Relaxed structures from a DFT study of gaseous Al(SiMe3)Cl2; name: dichloro(trimethylsilyl)aluminium

They can include metastable forms and fragments. An ion may have rearranged or come apart. Learned potentials proposed many of the starting structures.

The neutral form of Al(SiMe3)Cl2 (1 Al, 3 C, 2 Cl, 9 H and 1 Si atoms, singlet), relaxed in ωB97X-D3(BJ):
16
pbc="F F F"
Al -1.033 0.649 2.031
C 0.802 -1.703 0.17
Si 0.033 -0.003 -0.049
C 1.357 1.246 -0.502
C -1.27 -0.085 -1.4
H 0.047 -2.45 0.46
H 1.589 -1.698 0.941
H 1.261 -2.035 -0.776
H 2.126 1.316 0.282
H 0.929 2.252 -0.641
H 1.855 0.956 -1.443
H -0.815 -0.424 -2.346
H -2.072 -0.792 -1.138
H -1.73 0.899 -1.581
Cl -0.393 2.272 3.198
Cl -2.686 -0.4 2.793

The cation of Al(SiMe3)Cl2 (1 Al, 3 C, 2 Cl, 9 H and 1 Si atoms, charge +1, doublet), relaxed in ωB97X-D3(BJ):
16
pbc="F F F"
Al -1.886 -0.244 1.095
C 1.048 -1.691 -0.51
Si 0.401 -0.078 0.084
C -1.023 0.64 -0.987
C 1.525 1.221 0.733
H 1.668 -2.174 0.261
H 1.688 -1.517 -1.394
H 0.237 -2.376 -0.796
H -1.998 0.12 -1.108
H -1.195 1.705 -0.782
H -0.592 0.531 -2.002
H 2.125 1.627 -0.101
H 0.966 2.05 1.193
H 2.222 0.802 1.475
Cl -2.44 1.452 2.093
Cl -2.745 -2.068 0.747

The anion of Al(SiMe3)Cl2 (1 Al, 3 C, 2 Cl, 9 H and 1 Si atoms, charge -1, doublet), relaxed in ωB97X-D3(BJ):
16
pbc="F F F"
Al -1.731 0.349 1.846
C 0.96 -1.639 0.401
Si -0.125 -0.12 0.051
C 1.075 1.321 -0.235
C -0.96 -0.444 -1.622
H 0.343 -2.547 0.504
H 1.514 -1.506 1.345
H 1.691 -1.808 -0.409
H 1.642 1.536 0.686
H 0.518 2.235 -0.501
H 1.794 1.102 -1.045
H -0.216 -0.621 -2.419
H -1.623 -1.323 -1.567
H -1.58 0.421 -1.914
Cl -2.783 2.205 1.245
Cl -0.52 0.841 3.636
